Relaxed surfaces of LiLa4Te5 (I4)

Miller indices refer to the conventional cell with roughly a = 10.1 Å, c = 6.4 Å. A slab's termination, or an adsorbate's site, needn't be the most stable one. Unless it was free, the lattice is the bulk crystal's, which may come from another functional.

A (001) slab (12 La, 3 Li and 15 Te atoms), relaxed in RPBE with the first 10 atoms held:
30
Lattice="10.2579 0 0 0 10.2579 0 0 0 22.4443" pbc="T T F"
Te 2.958 0.995 11.078
La 6.131 2.026 11.079
Te 9.263 2.958 11.078
La 2.026 4.127 11.079
Te 5.129 5.129 11.077
La 8.232 6.131 11.079
Te 0.995 7.3 11.078
La 4.127 8.232 11.079
Te 7.3 9.263 11.078
Li 0 0 11.368
Te 0 0 7.508
Te 6.138 2.102 7.687
Te 2.102 4.12 7.687
Te 8.155 6.138 7.687
Te 4.12 8.155 7.687
La 3.101 1.024 7.991
La 9.234 3.101 7.991
La 1.024 7.156 7.991
La 7.156 9.234 7.991
Li 5.129 5.129 8.22
Li 5.129 5.129 13.935
La 3.124 1.025 14.156
La 9.233 3.124 14.156
La 1.025 7.134 14.156
La 7.134 9.233 14.156
Te 0 0 14.487
Te 6.148 2.109 14.479
Te 2.109 4.11 14.479
Te 8.149 6.148 14.479
Te 4.11 8.149 14.479

A (001) slab (12 La, 3 Li and 15 Te atoms), relaxed in RPBE with the first 19 atoms held:
30
Lattice="10.2579 0 0 0 10.2579 0 0 0 22.4443" pbc="T T F"
Te 0 0 6.258
Te 6.138 2.102 6.437
Te 2.102 4.12 6.437
Te 8.155 6.138 6.437
Te 4.12 8.155 6.437
La 3.101 1.024 6.741
La 9.234 3.101 6.741
La 1.024 7.156 6.741
La 7.156 9.234 6.741
Li 5.129 5.129 6.97
Te 2.958 0.995 9.828
La 6.131 2.026 9.829
Te 9.263 2.958 9.828
La 2.026 4.127 9.829
Te 5.129 5.129 9.827
La 8.232 6.131 9.829
Te 0.995 7.3 9.828
La 4.127 8.232 9.829
Te 7.3 9.263 9.828
Li 0 0 10.415
Li 5.129 5.129 12.681
La 3.13 1.027 12.909
La 9.231 3.13 12.909
La 1.027 7.128 12.909
La 7.128 9.231 12.909
Te 6.148 2.11 13.228
Te 2.11 4.11 13.228
Te 8.148 6.148 13.228
Te 4.11 8.148 13.228
Te 0 0 13.322

A (001) slab with H added as an adsorbate (1 H, 12 La, 3 Li and 15 Te atoms), relaxed in RPBE with the first 11 atoms held:
31
Lattice="10.2579 0 0 0 10.2579 0 0 0 22.4443" pbc="T T F"
Te 0 0 6.707
Te 6.148 2.109 6.716
Te 2.109 4.11 6.716
Te 8.149 6.148 6.716
Te 4.11 8.149 6.716
La 3.124 1.025 7.038
La 9.233 3.124 7.038
La 1.025 7.134 7.038
La 7.134 9.233 7.038
Li 5.129 5.129 7.259
Li 0 0 9.827
Te 5.233 5.022 10.047
Te 2.976 1.014 10.138
La 6.183 1.932 10.108
Te 9.347 2.866 10.125
La 8.291 6.027 10.114
Te 0.845 7.521 10.055
Te 7.236 9.131 10.125
La 2.052 4.333 10.204
La 4.03 8.058 10.217
H 2.854 6.21 11.563
Li 4.38 5.449 12.72
La 1.251 7.042 13.098
La 3.211 0.925 13.228
La 9.297 3.002 13.215
La 7.351 9.092 13.221
Te 6.262 1.913 13.48
Te 8.374 6.052 13.491
Te 2.137 3.949 13.657
Te 4.29 8.145 13.665
Te 0.127 10.161 13.715

A (001) slab with H added as an adsorbate (1 H, 12 La, 3 Li and 15 Te atoms), relaxed in RPBE with the first 11 atoms held:
31
Lattice="10.2579 0 0 0 10.2579 0 0 0 22.4443" pbc="T T F"
Te 0 0 6.707
Te 6.148 2.109 6.716
Te 2.109 4.11 6.716
Te 8.149 6.148 6.716
Te 4.11 8.149 6.716
La 3.124 1.025 7.038
La 9.233 3.124 7.038
La 1.025 7.134 7.038
La 7.134 9.233 7.038
Li 5.129 5.129 7.259
Li 0 0 9.827
La 6.104 2.012 10.084
Te 9.251 2.904 10.126
La 1.983 4.175 10.068
Te 5.122 5.125 10.102
La 8.259 6.088 10.086
Te 0.995 7.359 10.124
La 4.14 8.244 10.072
Te 7.327 9.241 10.134
Te 2.934 1.02 10.192
Li 4.777 5.297 12.939
La 9.237 3.102 13.21
La 1.009 7.183 13.209
La 7.167 9.192 13.229
Te 6.196 2.058 13.432
Te 4.126 8.112 13.431
Te 2.083 4.16 13.468
Te 8.177 6.124 13.476
La 3.11 1.023 13.63
Te 10.208 10.251 13.663
H 3.308 0.79 15.714

A (001) slab with OH added as an adsorbate (1 H, 12 La, 3 Li, 1 O and 15 Te atoms), relaxed in RPBE with the first 11 atoms held:
32
Lattice="10.2579 0 0 0 10.2579 0 0 0 22.4443" pbc="T T F"
Te 0 0 6.707
Te 6.148 2.109 6.716
Te 2.109 4.11 6.716
Te 8.149 6.148 6.716
Te 4.11 8.149 6.716
La 3.124 1.025 7.038
La 9.233 3.124 7.038
La 1.025 7.134 7.038
La 7.134 9.233 7.038
Li 5.129 5.129 7.259
Li 0 0 9.827
La 6.107 2.01 10.078
Te 9.25 2.897 10.119
La 1.973 4.18 10.063
Te 5.119 5.121 10.098
La 8.259 6.082 10.084
Te 0.99 7.364 10.116
La 4.136 8.236 10.067
Te 7.324 9.235 10.125
Te 2.938 1.022 10.232
Li 4.769 5.291 12.924
La 9.238 3.095 13.194
La 0.991 7.176 13.19
La 7.165 9.172 13.206
Te 6.203 2.041 13.424
Te 4.117 8.102 13.435
Te 2.076 4.164 13.457
Te 8.166 6.106 13.483
Te 10.184 10.237 13.674
La 3.102 1.021 13.796
O 3.151 0.99 15.899
H 3.193 0.997 16.864

A (001) slab (12 La, 3 Li and 15 Te atoms), relaxed in RPBE with the first 11 atoms held:
30
Lattice="10.2579 0 0 0 10.2579 0 0 0 22.4443" pbc="T T F"
Te 0 0 6.707
Te 6.148 2.109 6.716
Te 2.109 4.11 6.716
Te 8.149 6.148 6.716
Te 4.11 8.149 6.716
La 3.124 1.025 7.038
La 9.233 3.124 7.038
La 1.025 7.134 7.038
La 7.134 9.233 7.038
Li 5.129 5.129 7.259
Li 0 0 9.827
Te 2.911 1.009 10.123
La 6.099 2 10.109
Te 9.251 2.905 10.124
La 2.006 4.162 10.101
Te 5.133 5.127 10.111
La 8.259 6.094 10.109
Te 1.013 7.351 10.121
La 4.164 8.253 10.1
Te 7.354 9.245 10.123
Li 4.819 5.288 12.937
La 3.116 1.019 13.204
La 9.236 3.092 13.208
La 1.033 7.165 13.203
La 7.188 9.217 13.208
Te 6.152 2.07 13.496
Te 2.108 4.121 13.502
Te 8.187 6.128 13.5
Te 4.14 8.154 13.504
Te 0.019 0 13.745

A (130) slab (16 La, 4 Li and 20 Te atoms), relaxed in r2SCAN+rVV10:
40
Lattice="6.4233 0 0 3.2117 15.9949 0 0 0 25.5024" pbc="T T F"
Te 6.205 6.406 7.656
Te 2.984 9.688 7.783
Te 9.412 15.963 7.814
Te 2.996 3.206 7.86
Te 6.178 12.782 7.862
La 6.207 3.216 8.147
La 6.2 15.958 8.108
La 2.993 6.462 8.168
La 6.195 9.583 8.202
Li 3.251 12.738 8.194
Li 3.098 3.206 10.882
La 6.191 6.445 11.012
La 2.983 9.523 11.07
Te 2.978 12.773 11.06
La 6.191 12.824 11.107
La 9.41 15.985 11.138
Te 2.986 0.142 11.198
Te 6.191 3.21 11.212
Te 2.979 6.222 11.253
Te 6.194 9.623 11.386
Te 2.982 3.173 14.116
Te 6.191 6.574 14.25
Te 2.979 9.586 14.29
Te 6.197 12.654 14.305
Te 6.19 0.023 14.443
La 6.194 3.273 14.432
La 2.986 12.805 14.365
La 6.191 15.967 14.396
La 2.98 6.35 14.491
Li 6.309 9.589 14.62
Li 0.039 0.058 17.308
La 2.983 3.212 17.301
La 6.205 6.334 17.335
La 2.996 9.58 17.355
La 6.2 12.833 17.394
Te 2.966 0.014 17.641
Te 6.208 9.59 17.642
Te 6.195 3.108 17.719
Te 2.989 12.828 17.688
Te 2.993 6.39 17.846

A (130) slab with La2LiTe5 beyond the crystal's formula (30 La, 8 Li and 40 Te atoms), relaxed in r2SCAN+rVV10:
78
Lattice="6.4233 0 0 0 31.9898 0 0 0 25.5024" pbc="T T F"
Te 6.201 6.409 7.652
Te 6.209 19.084 7.743
Te 6.195 0.001 7.822
Te 2.979 9.689 7.787
Te 2.993 16 7.84
Te 2.992 3.221 7.853
Te 6.176 12.748 7.866
Te 3.002 22.42 7.899
Te 6.208 25.752 7.893
Te 2.967 28.811 7.859
La 2.998 19.308 8.022
La 2.993 25.584 8.014
La 6.203 3.23 8.143
La 6.205 15.921 8.109
La 2.982 31.967 8.101
La 2.99 6.469 8.166
La 6.191 9.568 8.209
Li 3.254 12.71 8.189
Li 0.049 28.558 8.187
Li 6.222 19.467 10.582
Li 3.1 3.221 10.879
La 6.188 6.452 11.01
La 6.196 0.018 11.141
La 2.98 9.523 11.074
Te 2.978 12.764 11.054
La 6.19 12.823 11.114
La 2.994 15.961 11.147
Te 2.992 19.197 11.138
La 2.995 22.417 11.067
La 6.204 25.597 11.084
La 2.984 28.846 11.105
Te 6.195 28.816 11.07
Te 2.984 0.166 11.192
Te 6.186 3.227 11.208
Te 6.205 16.143 11.201
Te 6.207 22.343 11.17
Te 2.993 25.619 11.205
Te 2.976 6.224 11.253
Te 6.19 9.621 11.393
Te 2.979 3.175 14.11
Te 6.188 6.572 14.25
Te 2.975 9.569 14.294
Te 6.196 12.63 14.311
Te 6.204 19.167 14.297
Te 2.995 22.442 14.332
Te 2.993 28.643 14.301
Te 6.19 0.032 14.449
La 6.191 3.273 14.428
La 2.985 12.778 14.361
La 6.196 15.939 14.397
Te 2.984 15.969 14.432
La 2.993 19.189 14.418
La 6.206 22.368 14.436
Te 6.203 25.589 14.364
La 6.205 28.824 14.355
La 2.979 31.962 14.388
La 2.977 6.344 14.492
Li 6.312 9.574 14.624
Li 3.011 25.318 14.92
Li 0.042 0.086 17.314
La 2.979 3.227 17.294
La 6.201 6.327 17.336
Li 3.261 16.228 17.316
La 2.991 9.566 17.359
La 6.194 12.818 17.401
La 2.993 28.864 17.394
La 6.204 19.201 17.488
La 6.21 25.478 17.48
Te 2.964 0.048 17.636
Te 6.204 9.575 17.65
Te 6.179 15.975 17.644
Te 2.996 19.034 17.609
Te 6.214 22.366 17.603
Te 6.191 3.107 17.715
Te 2.983 12.795 17.68
Te 6.205 28.786 17.662
Te 2.997 25.701 17.76
Te 2.989 6.386 17.851

A (130) slab with La8Te10 beyond the crystal's formula (32 La, 6 Li and 40 Te atoms), relaxed in r2SCAN+rVV10:
78
Lattice="6.4233 0 0 0 31.9898 0 0 0 25.5024" pbc="T T F"
Te 6.207 6.445 7.656
Te 2.991 22.394 7.697
Te 6.205 0.086 7.817
Te 2.998 3.218 7.846
Te 2.983 9.715 7.799
Te 2.988 15.926 7.819
Te 6.208 19.152 7.847
Te 6.2 25.552 7.805
Te 6.18 12.778 7.891
Te 2.989 28.781 7.888
La 2.994 31.892 8.046
La 6.209 3.272 8.133
La 6.199 15.937 8.119
La 6.203 22.374 8.136
La 2.988 25.646 8.123
La 2.996 6.492 8.17
La 6.194 9.6 8.223
Li 3.258 12.767 8.216
La 2.996 19.17 8.153
Li 3.094 3.205 10.859
Li 6.309 19.171 10.864
La 6.193 6.459 11.016
La 2.982 22.401 11.046
La 2.985 9.514 11.078
Te 2.979 12.765 11.088
La 6.192 12.825 11.133
La 2.984 15.98 11.147
La 6.195 25.555 11.07
La 2.987 28.805 11.059
Te 6.198 28.773 11.058
La 6.202 31.956 11.112
Te 2.99 0.128 11.151
Te 6.193 3.209 11.197
Te 6.195 16.137 11.221
Te 2.979 19.187 11.22
Te 6.194 22.224 11.227
Te 2.981 6.221 11.251
Te 2.983 25.595 11.314
Te 6.196 9.631 11.411
Te 2.984 3.165 14.091
Te 6.195 19.19 14.188
Te 6.193 6.575 14.251
Te 2.981 9.587 14.305
Te 2.982 22.562 14.276
Te 6.19 25.598 14.282
Te 2.984 28.648 14.281
Te 6.191 0.031 14.414
La 6.196 3.281 14.424
Te 6.201 12.668 14.351
La 2.99 12.829 14.391
Te 2.987 16.013 14.444
La 6.199 15.98 14.443
La 2.984 19.23 14.432
La 6.195 28.806 14.355
La 2.98 31.96 14.369
La 2.982 6.337 14.486
La 6.194 22.385 14.457
Li 6.306 9.591 14.644
Li 3.098 25.615 14.639
Li 0.047 0.029 17.287
La 2.983 3.196 17.279
La 6.207 6.304 17.332
La 6.208 25.616 17.349
La 2.997 9.524 17.37
La 6.2 19.139 17.38
La 2.991 22.412 17.366
La 2.988 28.848 17.383
La 6.205 12.894 17.456
Te 2.968 0.018 17.611
Te 6.201 16.004 17.614
Te 6.195 3.081 17.704
Te 6.21 9.577 17.657
Te 2.994 12.71 17.686
Te 2.988 19.234 17.697
Te 2.997 25.634 17.656
Te 6.2 28.859 17.684
Te 2.995 6.351 17.847
Te 6.203 22.392 17.806

A (130) slab with La16Te20 beyond the crystal's formula (32 La, 4 Li and 40 Te atoms), relaxed in r2SCAN+rVV10:
76
Lattice="6.4233 0 0 0 31.9898 0 0 0 25.5024" pbc="T T F"
Te 6.198 19.2 7.57
Te 6.203 6.41 7.695
Te 2.995 3.154 7.811
Te 2.989 9.559 7.828
Te 2.986 22.423 7.753
Te 6.192 25.647 7.822
Te 6.198 31.919 7.813
Te 6.2 12.81 7.915
Te 2.987 16.048 7.859
Te 2.964 28.767 7.866
La 6.199 15.944 8.048
La 6.207 3.176 8.121
La 2.992 6.373 8.098
La 6.201 9.681 8.074
La 2.987 19.227 8.142
La 2.986 31.933 8.103
La 6.198 22.4 8.158
La 2.98 25.599 8.223
Li 0.041 28.768 8.201
Li 3.091 3.188 10.872
La 6.197 6.407 11.058
La 2.989 9.569 11.122
Te 2.988 12.789 11.071
La 6.2 12.797 11.094
La 2.984 22.391 11.107
La 6.192 25.531 11.109
La 2.977 28.821 11.122
Te 6.188 28.767 11.061
La 6.198 31.969 11.14
Te 2.986 0.143 11.191
Te 6.192 3.19 11.183
Te 2.985 6.244 11.184
Te 6.2 9.596 11.247
La 2.988 15.999 11.151
Te 6.199 16.085 11.162
Te 2.986 19.195 11.2
Te 6.195 22.238 11.232
Te 2.98 25.603 11.402
Te 2.98 3.188 14.1
Te 6.195 6.553 14.271
Te 2.986 9.596 14.303
Te 6.199 12.705 14.34
Te 6.2 19.195 14.255
Te 2.985 22.547 14.318
Te 6.192 25.601 14.32
Te 2.986 28.648 14.312
Te 6.188 0.023 14.441
La 6.192 3.26 14.393
La 2.984 6.399 14.396
La 2.988 12.792 14.351
Te 2.988 16.001 14.432
La 6.2 15.994 14.408
La 2.989 19.222 14.381
La 6.197 22.384 14.444
La 6.198 28.811 14.362
La 2.977 31.959 14.381
Li 3.091 25.603 14.63
Li 0.041 0.023 17.302
La 2.98 3.192 17.279
La 6.198 6.391 17.344
La 2.987 9.564 17.36
La 6.201 19.109 17.429
La 2.992 22.418 17.404
La 6.207 25.614 17.382
La 2.986 28.847 17.4
La 6.199 12.846 17.454
Te 2.964 0.024 17.636
Te 2.987 12.743 17.643
Te 6.2 15.981 17.587
Te 6.192 3.144 17.68
Te 2.986 6.368 17.749
Te 2.989 19.232 17.675
Te 2.995 25.637 17.691
Te 6.198 28.862 17.69
Te 6.203 22.38 17.807
Te 6.198 9.591 17.933

A (130) slab with La2Li2Te6 beyond the crystal's formula (26 La, 8 Li and 36 Te atoms), relaxed in r2SCAN+rVV10:
70
Lattice="6.4233 0 0 0 31.9898 0 0 0 25.5024" pbc="T T F"
Te 2.987 22.301 7.685
Te 6.184 25.503 7.713
La 6.194 9.595 7.82
Te 2.936 28.603 7.776
Te 6.214 6.618 7.866
Te 2.986 9.985 7.854
Te 2.978 15.91 7.942
Te 6.2 19.142 7.916
Te 6.187 12.864 7.965
La 2.974 25.51 8.102
Li 0.178 28.237 8.101
Li 3.256 12.779 8.188
La 6.189 15.964 8.223
La 2.988 19.125 8.224
La 6.199 22.339 8.165
La 6.2 6.259 10.866
La 2.964 28.849 10.903
Te 6.174 28.793 10.898
La 2.984 9.518 11.002
Li 6.328 19.183 10.971
La 6.182 25.516 11.036
Te 2.968 0.128 11.059
Te 6.194 9.576 11.057
Te 2.974 12.786 11.105
La 2.97 22.389 11.054
La 6.186 12.851 11.177
Te 6.18 22.202 11.246
La 6.18 -0.003 11.257
Te 6.164 3.119 11.261
Te 2.989 6.296 11.295
La 2.976 16.004 11.271
Te 6.187 16.137 11.342
Te 2.969 19.196 11.282
Te 2.97 25.609 11.281
Li 3.179 3.334 11.48
Li 6.391 9.461 14.023
Te 6.2 6.5 14.207
Te 2.952 9.677 14.241
La 2.968 12.799 14.245
Te 6.181 19.176 14.221
Te 6.181 25.589 14.221
Te 2.976 28.648 14.16
La 6.188 28.782 14.232
Te 2.969 22.584 14.257
La 2.974 31.935 14.325
Te 6.185 0.01 14.397
Te 2.983 3.22 14.445
Te 6.179 12.668 14.443
La 6.182 22.397 14.449
La 6.195 3.278 14.5
La 2.97 19.27 14.467
Li 3.116 25.603 14.532
La 2.988 6.537 14.636
La 6.176 15.937 14.599
Te 2.962 15.992 14.604
Li 0.044 0.017 17.314
La 2.988 22.446 17.337
La 6.199 25.66 17.279
La 2.978 28.822 17.279
Li 3.389 16.548 17.402
La 6.186 19.276 17.4
Te 2.975 31.922 17.538
Te 6.197 2.811 17.648
Te 3.002 6.178 17.636
Te 2.989 25.644 17.587
Te 6.19 28.875 17.56
La 2.982 3.201 17.682
Te 6.148 16.183 17.726
Te 2.972 19.283 17.789
Te 6.198 22.485 17.818

A (130) slab with La8Te10 beyond the crystal's formula (16 La, 2 Li and 20 Te atoms), relaxed in r2SCAN+rVV10:
38
Lattice="6.4233 0 0 3.2117 15.9949 0 0 0 25.5024" pbc="T T F"
Te 6.205 6.429 7.692
Te 6.207 0.048 7.819
Te 2.998 3.163 7.833
Te 2.99 9.581 7.82
Te 6.203 12.778 7.918
La 6.209 3.229 8.137
La 2.993 6.404 8.137
La 6.201 9.654 8.148
La 6.207 15.876 8.054
Li 3.098 3.172 10.851
La 6.195 6.416 11.047
La 2.985 9.546 11.076
Te 2.989 12.766 11.088
La 6.2 12.809 11.086
La 9.412 15.952 11.12
Te 2.989 0.124 11.17
Te 6.193 3.187 11.205
Te 2.983 6.227 11.226
Te 6.196 9.606 11.345
Te 2.985 3.19 14.158
Te 6.195 6.569 14.277
Te 2.981 9.609 14.298
Te 6.2 12.672 14.332
Te 6.2 0.03 14.415
La 6.197 3.25 14.427
La 2.989 12.839 14.382
La 6.2 15.982 14.416
La 2.983 6.38 14.455
Li 6.31 9.624 14.651
La 2.99 3.142 17.354
La 6.205 6.392 17.366
La 2.997 9.567 17.366
La 6.207 12.915 17.448
Te 2.991 0.018 17.584
Te 6.201 3.215 17.682
Te 6.21 9.633 17.67
Te 2.996 12.748 17.683
Te 2.993 6.366 17.81

A (130) slab with La2Li2Te4 beyond the crystal's formula (26 La, 8 Li and 34 Te atoms), relaxed in r2SCAN+rVV10:
68
Lattice="6.4233 0 0 0 31.9898 0 0 0 28.5015" pbc="T T F"
Te 6.218 0.077 7.627
Te 2.889 28.719 7.717
La 3.007 31.71 7.854
Li 0.108 29.337 8.057
La 6.19 0.046 10.902
Te 2.978 0.071 10.928
Te 6.183 3.273 10.889
Te 2.994 6.418 10.869
Te 6.209 9.65 10.907
Te 2.986 12.831 10.851
La 2.954 28.685 10.913
Te 6.165 28.745 10.855
Te 6.189 16.109 11.018
Te 6.176 22.257 11
Te 2.966 25.472 11.026
La 6.206 6.435 11.113
Te 2.953 19.144 11.102
Li 3.357 3.595 11.195
La 2.998 9.65 11.194
La 6.178 25.509 11.191
La 6.197 12.873 11.267
La 2.964 22.299 11.29
La 2.977 15.978 11.398
Li 0.026 19.155 11.425
Te 2.962 3.187 13.94
Te 2.968 28.665 14.114
Te 6.175 0.04 14.203
La 6.176 3.284 14.165
Te 6.201 6.608 14.174
La 2.99 12.832 14.225
La 6.18 28.805 14.18
La 2.964 31.984 14.157
La 2.99 6.362 14.277
Te 2.989 9.597 14.251
Li 6.221 9.597 14.251
Te 6.201 12.585 14.327
La 6.176 15.909 14.336
La 2.964 19.199 14.344
Te 6.175 19.154 14.298
La 6.18 22.379 14.321
Li 2.964 25.592 14.251
Te 6.178 25.592 14.251
Te 2.968 22.519 14.388
Te 2.962 16.007 14.561
Li 0.026 0.039 17.077
La 2.977 3.216 17.104
La 6.197 6.321 17.234
La 2.964 28.885 17.212
La 2.998 9.544 17.308
Li 3.357 15.599 17.306
La 6.178 25.675 17.31
Te 2.953 0.05 17.399
La 6.206 12.758 17.388
Te 6.189 3.085 17.484
Te 2.966 25.711 17.475
Te 6.176 28.927 17.502
Te 6.209 9.544 17.594
Te 2.994 12.776 17.633
Te 6.183 15.921 17.612
Te 2.978 19.123 17.574
La 6.19 19.148 17.6
Te 6.165 22.439 17.647
La 2.954 22.498 17.588
Te 2.986 6.363 17.65
Li 0.108 21.846 20.444
La 3.007 19.474 20.647
Te 2.889 22.465 20.785
Te 6.218 19.117 20.875

A (130) slab with La2Li2Te6 beyond the crystal's formula (26 La, 8 Li and 36 Te atoms), relaxed in r2SCAN+rVV10:
70
Lattice="6.4233 0 0 0 31.9898 0 0 0 28.7014" pbc="T T F"
Te 6.221 6.534 7.905
La 6.21 9.564 7.887
Te 6.156 12.76 7.928
Te 3 9.644 7.956
Li 3.392 12.321 8.204
La 6.211 6.256 10.864
Te 6.183 28.765 10.92
Te 2.97 0.05 11.043
La 6.196 12.912 10.996
Te 6.18 22.335 11.036
Te 2.973 25.586 11.003
Te 6.175 3.084 11.116
La 2.995 9.569 11.09
Te 2.984 12.871 11.055
Te 6.191 16.165 11.075
Te 2.961 19.237 11.065
Te 2.999 6.319 11.165
Te 6.207 9.585 11.17
Li 3.236 3.249 11.264
Li 0.04 19.205 11.312
La 2.967 22.377 11.262
La 6.186 25.578 11.288
La 2.971 28.813 11.31
La 2.979 16.103 11.362
La 6.181 31.934 11.367
Te 2.97 3.145 14.17
Te 6.172 19.203 14.17
Te 6.201 6.486 14.338
La 2.99 12.832 14.332
La 6.184 15.996 14.348
La 2.961 19.291 14.339
Te 2.973 22.609 14.327
La 6.185 28.798 14.294
La 6.184 3.198 14.353
La 2.99 6.362 14.37
Te 2.99 9.597 14.351
Li 6.224 9.597 14.351
Te 6.201 12.708 14.364
La 6.185 22.386 14.408
Li 2.949 25.592 14.351
Te 6.184 25.592 14.351
Te 2.973 28.575 14.374
La 2.961 31.892 14.362
Te 2.97 16.049 14.531
Te 6.172 31.98 14.531
La 2.979 3.091 17.339
La 6.181 19.249 17.334
Li 3.236 15.945 17.437
La 2.971 22.37 17.392
La 6.186 25.606 17.413
La 2.967 28.807 17.439
Li 0.04 31.979 17.389
Te 6.207 9.609 17.531
Te 2.999 12.875 17.536
Te 6.191 3.029 17.626
Te 2.984 6.323 17.646
La 2.995 9.625 17.611
Te 6.175 16.11 17.585
Te 2.961 31.947 17.637
La 6.196 6.282 17.705
Te 2.97 19.144 17.659
Te 2.973 25.597 17.698
Te 6.18 28.848 17.665
La 6.211 12.938 17.837
Te 6.183 22.418 17.781
Li 3.392 6.873 20.497
Te 3 9.55 20.746
Te 6.156 6.434 20.774
La 6.21 9.629 20.814
Te 6.221 12.66 20.796

A (130) slab with La24Te30 beyond the crystal's formula (32 La, 2 Li and 40 Te atoms), relaxed in r2SCAN+rVV10:
74
Lattice="6.4233 0 0 0 31.9898 0 0 0 25.5024" pbc="T T F"
Te 6.197 19.155 7.517
Te 6.207 6.445 7.696
Te 6.206 0.051 7.82
Te 3 3.165 7.815
Te 2.989 9.59 7.842
Te 2.985 22.414 7.775
Te 6.197 25.521 7.834
Te 6.199 12.807 7.921
Te 2.986 16.018 7.866
Te 2.988 28.773 7.916
La 6.198 15.927 8.044
La 6.211 3.233 8.125
La 2.995 6.405 8.104
La 6.201 9.687 8.09
La 2.986 19.194 8.126
La 6.196 22.326 8.137
La 2.986 25.66 8.146
La 2.994 31.876 8.056
Li 3.112 3.17 10.84
La 6.197 6.417 11.062
La 2.989 9.561 11.13
Te 2.988 12.783 11.07
La 6.2 12.8 11.099
La 2.984 22.371 11.119
La 6.193 25.564 11.096
La 2.987 28.812 11.093
Te 6.198 28.774 11.08
La 6.197 31.952 11.124
Te 2.985 0.132 11.17
Te 6.19 3.19 11.192
Te 2.985 6.236 11.186
La 2.987 15.991 11.154
Te 6.199 16.085 11.158
Te 2.986 19.185 11.184
Te 6.195 22.26 11.219
Te 6.201 9.602 11.268
Te 2.981 25.593 11.332
Te 2.981 3.198 14.17
Te 6.201 19.189 14.235
Te 6.195 6.53 14.283
Te 2.986 9.606 14.318
Te 6.199 12.706 14.344
La 2.987 12.8 14.348
Te 2.985 22.554 14.317
Te 6.19 25.6 14.311
Te 2.985 28.659 14.333
Te 6.198 0.017 14.422
La 6.193 3.226 14.406
La 2.984 6.42 14.384
Te 2.988 16.008 14.433
La 6.2 15.991 14.403
La 2.989 19.23 14.372
La 6.197 22.374 14.44
La 6.197 28.828 14.378
La 2.987 31.969 14.41
Li 3.112 25.621 14.662
La 2.986 3.131 17.357
La 6.196 6.465 17.365
La 2.986 9.596 17.376
La 6.201 19.103 17.413
La 2.995 22.386 17.398
La 6.211 25.558 17.377
La 2.994 28.905 17.447
La 6.198 12.864 17.459
Te 2.988 0.018 17.586
Te 2.986 12.773 17.637
Te 6.199 15.984 17.581
Te 6.197 3.27 17.668
Te 2.985 6.377 17.727
Te 2.989 19.201 17.66
Te 3 25.626 17.687
Te 6.206 28.74 17.682
Te 6.207 22.346 17.806
Te 6.197 9.636 17.986

A (130) slab with LiTe beyond the crystal's formula (28 La, 8 Li and 36 Te atoms), relaxed in r2SCAN+rVV10:
72
Lattice="6.4233 0 0 0 31.9898 0 0 0 28.7014" pbc="T T F"
Te 6.178 6.365 7.781
Te 2.952 9.698 7.784
Te 6.154 12.714 7.92
La 2.967 6.642 8.175
La 6.167 9.604 8.212
Li 3.41 12.393 8.262
Te 6.199 28.774 10.908
Te 2.985 0.049 10.993
Te 2.962 12.851 11.032
La 6.177 12.886 11.045
Te 6.193 22.341 11.036
Te 2.987 25.593 10.987
Te 6.179 3.126 11.075
La 6.167 6.354 11.074
La 2.965 9.508 11.127
Te 6.185 16.138 11.086
Te 2.968 19.23 11.076
Te 2.955 6.174 11.199
Li 0.052 19.242 11.317
La 2.981 22.384 11.264
La 6.2 25.588 11.288
La 2.987 28.818 11.322
Li 3.351 2.867 11.41
Te 6.175 9.61 11.385
La 2.973 16.105 11.365
La 6.197 31.942 11.391
Te 6.178 19.197 14.15
Te 2.963 3.154 14.193
La 6.178 3.187 14.323
Te 6.182 12.712 14.335
La 2.971 12.792 14.322
Te 2.986 22.62 14.32
La 6.198 28.817 14.279
La 2.969 31.878 14.332
La 2.971 6.402 14.38
Te 6.182 6.482 14.367
Te 2.97 9.597 14.351
Li 6.411 9.597 14.351
La 6.178 16.006 14.379
La 2.969 19.305 14.37
La 6.198 22.367 14.422
Li 2.94 25.592 14.351
Te 6.201 25.592 14.351
Te 2.986 28.563 14.382
Te 2.963 16.04 14.508
Te 6.178 31.986 14.552
La 2.973 3.089 17.336
Te 6.175 9.584 17.316
Li 3.351 16.327 17.291
La 6.197 19.242 17.31
La 2.987 22.366 17.379
La 6.2 25.596 17.413
La 2.981 28.8 17.437
Li 0.052 31.942 17.385
Te 2.955 13.02 17.502
Te 6.185 3.056 17.615
La 2.965 9.686 17.575
La 6.167 12.84 17.627
Te 6.179 16.068 17.626
Te 2.968 31.954 17.625
Te 2.962 6.342 17.67
La 6.177 6.308 17.657
Te 2.985 19.145 17.708
Te 2.987 25.591 17.715
Te 6.193 28.842 17.666
Te 6.199 22.409 17.793
Li 3.41 6.801 20.44
La 6.167 9.59 20.49
La 2.967 12.552 20.526
Te 6.154 6.48 20.781
Te 2.952 9.496 20.917
Te 6.178 12.829 20.921
